Relaxed structures: amorphous Si60Al40 oxynitride with 26% N

A learned potential made each cell by melting and quenching, and set its density. DFT then relaxed only the atoms.

A cell of the glass (Al13N13O38Si19), relaxed in r2SCAN:
83
Lattice="10.1086 0 0 0 10.1086 0 0 0 10.1086" pbc="T T T"
Si 2.844 9.642 0.027
N 0.432 5.741 0.087
O 5.442 4.541 0.251
O 1.378 0.09 0.423
O 7.553 7.244 0.362
N 8.813 1.057 0.733
O 0.447 3.095 0.755
Si 7.273 0.278 1.15
O 3.868 2.509 1.278
O 8.353 4.067 1.43
O 3.602 9.155 1.398
Si 9.244 2.543 1.499
Al 9.632 5.427 1.635
O 6.328 1.51 1.749
O 3.383 5.763 1.667
Al 5.059 5.238 1.778
Si 7.324 7.451 1.97
O 6.064 6.535 2.339
N 7.417 9.138 2.339
Si 4.982 2.249 2.372
Si 2.234 6.064 2.715
O 8.651 6.569 2.669
O 0.864 5.241 2.804
O 1.88 7.726 2.774
Si 3.228 8.813 2.94
Al 7.545 3.587 2.975
N 5.583 3.749 3.044
N 8.997 2.454 3.167
O 4.393 1.402 3.617
O 4.33 8.073 3.816
N 2.345 9.929 3.864
Al 0.913 8.854 4.099
O 9.694 9.981 4.131
O 1.867 2.464 4.201
O 3.002 5.706 4.154
Al 7.924 9.405 4.162
O 7.383 4.674 4.315
Al 10.096 1.688 4.357
Si 3.011 1.238 4.478
Al 8.31 6.237 4.538
Si 5.729 4.257 4.809
O 7.674 7.815 4.803
Al 2.381 4.109 4.902
Al 4.182 6.844 5.033
O 7.317 0.558 5.231
O 0.729 7.588 5.208
O 4.085 3.787 5.407
O 5.575 5.825 5.432
O 6.167 2.87 5.849
O 3.364 1.34 6.046
O 10.099 2.097 6.026
N 1.289 4.993 5.991
N 8.691 5.654 6.238
Si 1.567 6.673 6.229
Si 6.965 1.503 6.436
N 3.127 7.271 6.514
Al 4.498 2.504 6.67
Si 10.021 5.061 6.99
Al 7.228 6.316 7.029
O 5.685 0.966 7.379
O 8.04 1.946 7.525
Si 9.646 2.262 7.55
O 0.681 6.607 7.672
O 6.395 5.137 7.935
O 7.435 7.797 7.872
Si 3.651 7.501 8.107
O 4.837 8.595 8.144
N 9.964 3.837 8.188
O 4.555 3.305 8.29
O 0.207 1.154 8.521
O 4.071 6.077 8.734
Si 5.314 10.062 8.701
Si 5.136 4.825 8.829
O 2.457 8.199 9.188
N 3.861 0.642 9.328
O 2.31 3.645 9.324
Al 0.599 7.322 9.299
Si 7.8 8.376 9.307
N 9.497 8.751 9.474
Si 0.825 4.148 9.627
Al 3.564 2.51 9.679
N 6.714 9.745 9.707
Si 9.985 0.239 9.828

A cell of the glass (Al13N13O38Si19), relaxed in r2SCAN:
83
Lattice="10.1086 0 0 0 10.1086 0 0 0 10.1086" pbc="T T T"
O 3.059 4.384 0.102
Al 8.637 0.953 0.214
N 0.669 7.221 0.155
N 7.002 0.241 0.748
O 3.575 0.891 0.652
O 9.882 9.942 0.803
Si 6.462 1.801 1.117
O 7.982 2.483 1.123
O 2.312 8.824 1.252
O 8.857 5.737 1.379
Si 1.592 7.285 1.592
Al 8.693 3.971 1.743
O 5.318 8.264 1.68
Si 3.239 4.585 1.763
Si 6.737 9.037 1.77
O 0.143 3.261 1.875
O 7.984 8.032 1.865
Si 2.922 0.147 1.953
O 2.567 6.042 1.961
O 4.787 4.71 2.184
N 1.501 0.822 2.606
O 5.791 1.877 2.574
O 2.608 3.35 2.564
Al 0.165 9.501 2.56
Si 1.223 2.504 2.763
O 7.388 4.615 2.808
Al 7.906 6.512 2.785
N 0.697 7.71 2.933
O 4.055 0.064 3.116
Si 5.871 4.873 3.41
Al 5.173 8.008 3.431
O 6.169 6.511 3.532
N 6.543 9.408 3.631
Si 5.48 0.708 3.709
O 9.397 10.01 4.031
O 9.901 5.065 4.158
Si 0.242 6.646 4.227
O 0.669 2.518 4.326
O 8.722 7.227 4.279
O 3.927 7.869 4.561
Al 8.129 8.924 4.719
O 5.525 4.15 4.756
Al 0.661 0.782 4.938
O 7.994 2.824 4.996
Al 9.498 3.584 5.043
O 5.467 1.375 5.128
N 1.577 6.699 5.287
Si 2.593 8.122 5.407
N 1.824 9.59 5.428
Al 6.368 2.825 5.597
O 8.253 8.596 6.448
N 0.401 1.235 6.676
O 9.709 3.734 6.929
Si 1.685 6.38 6.997
O 7.615 5.286 7.142
N 2.734 7.83 7.182
Al 1.297 9.844 7.174
O 6.202 2.827 7.344
N 10.075 6.478 7.306
O 5.463 7.441 7.578
Si 9.122 5.111 7.666
Si 9.038 7.873 7.656
Si 10.011 2.258 7.827
N 2.476 5.077 7.85
Al 6.621 6.299 8.152
Si 4.144 8.156 8.174
O 0.047 8.962 8.197
N 3.685 2.443 8.49
O 4.4 9.766 8.458
Si 5.32 3.173 8.585
Si 2.422 3.599 8.698
O 8.877 1.71 8.808
O 5.34 4.899 8.764
O 1.974 0.12 8.874
O 1.049 2.833 8.886
N 8.119 7.219 8.994
Si 3.465 0.815 9.129
Al 3.75 5.684 9.07
O 9.319 4.876 9.277
O 3.801 7.314 9.531
Al 0.876 9.028 9.803
Si 9.287 6.396 10.019
O 5.749 2.64 10.056

A cell of the glass (Al13N13O36Si18), relaxed in r2SCAN:
80
Lattice="9.9731 0 0 0 9.9731 0 0 0 9.9731" pbc="T T T"
Al 4.358 5.901 0.284
Al 9.446 7.073 0.367
O 4.623 7.594 0.755
O 2.675 5.236 1.029
O 4.543 0.322 1.183
O 8.251 1.391 1.232
Si 8.701 3.029 1.212
Si 5.416 8.92 1.153
Si 3.053 1.043 1.418
O 4.948 4.719 1.514
O 0.15 3.821 1.589
O 3.246 2.638 1.883
Si 3.483 4.256 2.082
N 9.31 6.572 2.216
N 7.944 3.908 2.48
N 6.385 8.88 2.537
O 2.367 0.269 2.711
Al 7.627 0.353 2.656
Si 9.444 4.917 2.704
O 9.01 9.338 2.898
Si 9.345 7.849 3.374
Si 6.939 3.265 3.636
N 6.705 1.582 3.693
N 3.145 4.964 3.69
O 5.516 3.945 4.033
Si 6.255 8.069 3.984
O 5.378 6.706 4.065
Si 2.474 0.588 4.293
N 0.137 4.761 4.311
O 0.642 7.835 4.274
O 3.967 1.252 4.468
Si 4.64 5.29 4.498
O 7.852 7.594 4.556
Si 5.526 0.993 4.804
O 1.276 1.564 4.788
Si 1.832 5.058 4.864
O 7.614 3.807 5.088
N 5.743 9.264 5.14
O 2.507 9.309 5.402
Si 9.097 4.354 5.68
O 2.094 3.794 5.848
O 1.986 6.337 5.833
Al 1.235 7.941 5.959
O 5.728 1.956 6.194
Si 1.256 2.455 6.206
Al 6.125 3.735 6.198
N 4.847 5.029 6.186
Si 8.262 7.374 6.274
O 8.54 5.748 6.404
N 9.638 3.052 6.646
O 9.568 8.176 6.592
Si 5.503 8.62 6.698
O 4.346 7.513 6.953
Al 2.873 9.841 7.096
N 6.965 7.958 7.23
N 2.158 1.519 7.292
Si 4.477 5.972 7.549
O 4.699 9.868 7.507
O 7.091 3.701 7.654
O 1.714 8.793 7.825
Al 5.469 1.479 7.97
Al 8.521 2.438 8.063
O 7.11 1.235 8.509
O 3.271 5.766 8.624
O 9.507 1.055 8.722
Si 2.599 2.153 8.819
O 4.246 2.37 8.787
N 5.68 5.875 8.809
O 1.739 3.475 9.033
Al 7.234 4.851 9
Al 6.717 7.421 8.992
Al 0.845 9.813 9.048
Al 1.818 5.124 9.442
O 0.617 6.271 9.421
Al 8.164 0.203 9.596
O 7.969 6.373 9.625
O 8.31 3.512 9.674
O 9.434 8.85 9.899
O 6.637 9 9.91
N 2.173 0.889 9.95

A cell of the glass (Al11N13O35Si19), relaxed in r2SCAN:
78
Lattice="9.9355 0 0 0 9.9355 0 0 0 9.9355" pbc="T T T"
N 4.977 1.205 0.009
Si 2.132 7.418 0.004
N 2.432 9.109 0.033
O 5.745 5.983 0.598
O 6.004 8.632 0.626
O 8.752 7.568 0.712
N 7.729 0.491 0.818
N 0.486 1.495 0.802
Si 4.485 2.794 0.986
Si 1.353 2.985 0.972
Si 6.098 0.276 1.178
N 2.958 2.631 1.688
O 1.506 7.091 1.673
Si 9.096 0.927 1.809
Al 5.584 7.218 1.754
O 5.667 2.916 2.089
Al 9.691 7.753 2.243
O 3.971 7.59 2.285
O 9.662 9.465 2.443
N 0.886 3.756 2.5
O 3.283 5.084 2.452
O 5.583 0.176 2.688
Si 2.814 6.609 2.761
N 8.595 2.151 2.929
Si 2.575 3.699 2.999
O 6.559 6.781 3.098
Al 6.9 2.768 3.329
Si 9.466 3.513 3.509
O 9.12 6.753 3.537
O 7.923 4.423 3.692
Si 7.702 6.142 4.02
O 2.439 6.527 4.316
Al 5.483 0.089 4.406
N 2.954 3.375 4.662
N 6.09 1.891 4.891
O 0.2 3.798 4.987
O 4.077 9.6 5.269
O 6.87 9.376 5.522
Al 4.618 2.941 5.626
O 4.959 4.748 5.624
Al 3.359 5.789 5.631
N 7.21 6.407 5.679
Si 1.608 3.448 5.755
O 8.743 1.23 5.921
Si 7.187 1.035 6.021
O 4.081 7.172 6.392
O 9.497 8.064 6.389
Al 7.769 7.983 6.452
Si 3.639 8.705 6.532
O 1.432 2.124 6.589
Si 6.262 5.293 6.554
O 2.12 4.81 6.739
O 2.044 8.72 6.736
O 7.228 3.987 6.808
Al 9.877 1.469 7.225
O 4.655 2.518 7.339
Si 0.657 8.434 7.491
O 6.694 0.978 7.585
O 4.27 9.408 7.915
O 5.559 5.606 7.985
O 9.209 2.751 8.143
Si 7.992 3.734 8.262
O 7.764 7.913 8.31
N 0.201 9.87 8.346
Si 5.752 2.027 8.412
Al 1.83 5.248 8.531
N 0.831 7.048 8.71
O 8.462 5.123 8.884
O 2.502 1.379 9.007
O 6.779 3.045 9.13
Al 8.94 6.709 9.099
Si 3.613 0.197 9.199
Si 4.754 5.48 9.411
N 3.204 6.242 9.353
Si 1.227 0.467 9.589
O 4.42 3.887 9.73
O 1.35 4.015 9.66
Al 7.71 8.806 9.852

A cell of the glass (Al12N12O36Si18), relaxed in r2SCAN:
78
Lattice="9.9071 0 0 0 9.9071 0 0 0 9.9071" pbc="T T T"
Si 1.451 1.303 0.074
Si 9.096 5.051 0.53
Si 8.574 0.486 0.723
O 8.537 6.491 0.934
N 6.489 8.205 0.902
Al 5.709 9.882 0.933
O 2.675 1.875 1.026
N 0.006 1.514 1.074
O 0.758 5.07 1.092
Al 2.164 6.309 1.105
O 7.146 1.211 1.222
Al 6.819 3.068 1.302
O 8.373 3.872 1.323
O 8.856 9.063 1.615
Si 7.884 7.72 1.771
O 1.794 7.622 2.145
N 4.424 0.006 2.186
Si 3.189 1.061 2.354
N 5.528 3.6 2.396
O 2.859 5.13 2.352
Si 0.404 1.459 2.734
Al 1.182 4.634 2.821
N 1.697 0.362 2.856
Al 4.594 5.111 2.929
N 5.118 6.803 3.141
Al 4.555 8.515 3.33
Si 1.641 8.626 3.34
O 1.025 2.914 3.411
N 7.946 7.2 3.469
O 3.476 2.055 3.734
O 0.349 5.694 3.86
O 9.295 1.029 3.95
Al 5.142 2.815 3.958
Si 6.39 7.218 4.209
O 3.018 8.576 4.334
N 0.357 8.402 4.433
Si 9.351 6.883 4.493
N 5.901 8.825 4.578
Al 2.083 2.268 4.828
O 4.64 4.383 4.752
O 5.979 1.657 4.876
Si 0.011 0.016 5.104
O 1.536 0.68 5.497
O 6.357 6.242 5.499
Si 5.875 0.232 5.568
O 9.069 6.566 6.047
Al 2.776 9.297 5.954
Si 5.273 5.208 6.068
O 2.291 3.133 6.262
O 9.114 0.012 6.464
O 4.301 0.143 6.507
O 3.983 5.946 6.825
N 6.62 0.209 7.103
N 6.081 4.197 7.153
O 2.113 8.452 7.228
Si 8.15 0.769 7.543
O 8.398 2.347 7.481
Al 8.867 6.637 7.778
Si 2.421 3.247 7.855
Al 7.672 3.795 8.032
Si 5.211 9.702 7.971
O 2.177 4.786 8.287
Si 3.334 5.957 8.341
O 7.248 6.675 8.27
O 4.959 8.158 8.281
O 3.949 2.96 8.371
Si 5.218 3.93 8.571
O 0.094 7.602 8.641
O 1.437 2.231 8.651
Si 1.565 8.224 8.722
O 8.966 4.861 8.774
O 8.493 0.238 9.043
O 4.681 5.389 9.231
O 5.086 0.611 9.327
Al 6.072 7.28 9.286
N 2.637 7.061 9.417
O 6.485 3.394 9.46
O 1.591 9.66 9.545

A cell of the glass (Al13N13O36Si18), relaxed in r2SCAN:
80
Lattice="9.9731 0 0 0 9.9731 0 0 0 9.9731" pbc="T T T"
O 6.837 1.018 0.276
O 2.051 6.698 0.615
O 3.942 9.559 0.613
Al 9.168 2.957 0.72
O 7.555 3.669 0.948
O 6.068 6.132 0.914
Al 6.11 2.59 1.01
O 0.463 4.125 0.96
O 1.929 1.957 1.169
Si 1.949 3.562 1.269
N 9.568 7.526 1.382
Al 0.978 0.556 1.494
Si 7.692 0.667 1.671
O 4.61 2.896 1.758
Si 1.338 7.488 1.802
N 9.247 1.415 1.907
Si 3.664 9.104 2.143
N 1.914 9.058 2.169
O 7.599 9.156 2.164
Si 5.61 6.497 2.426
O 4.438 7.68 2.414
O 6.876 1.726 2.638
Si 8.332 7.784 2.677
N 2.513 4.151 2.771
Si 4.201 3.706 3.077
O 4.987 5.153 3.149
O 4.249 0.247 3.167
O 1.748 6.746 3.265
N 6.995 6.951 3.347
Al 8.367 2.16 3.577
O 8.796 3.777 3.881
O 9.308 7.985 3.934
Si 2.072 5.233 4.021
N 4.428 2.763 4.461
Si 4.407 1.082 4.563
Al 0.723 7.399 4.714
N 0.614 5.539 5.017
O 8.36 1.353 5.129
Si 9.223 4.55 5.214
Al 7.107 7.236 5.21
O 5.77 0.64 5.333
N 3.035 5.011 5.379
O 3.166 0.598 5.525
O 8.044 5.621 5.72
O 7.603 8.811 5.745
Si 7.257 0.371 5.838
O 1.452 8.503 5.778
Al 4.409 3.907 5.93
O 3.988 8.137 6.163
Si 2.799 9.203 6.309
N 9.766 3.586 6.542
Al 1.624 4.632 6.506
O 6.042 4.071 6.558
N 6.101 6.769 6.714
Si 6.923 5.342 7.019
O 0.199 0.557 7.345
Al 9.136 1.923 7.27
O 7.497 0.933 7.422
O 3.489 3.569 7.47
Si 4.836 7.588 7.463
N 2.568 9.507 8.036
O 1.19 5.224 8.144
Al 9.505 4.418 8.245
N 5.255 9.087 8.308
Si 0.91 9.485 8.288
N 7.855 5.199 8.434
O 3.878 6.58 8.356
O 0.255 7.952 8.451
Al 6.834 9.85 8.758
O 9.303 2.735 8.936
Si 4.028 3.177 8.941
Si 3.941 9.904 9.012
O 4.102 1.576 9.06
Al 2.537 5.855 9.176
O 5.52 3.637 9.45
O 7.923 8.715 9.452
Si 9.385 8.284 9.824
O 2.93 4.085 9.906
Al 6.787 4.931 9.88
O 0.39 9.771 9.906
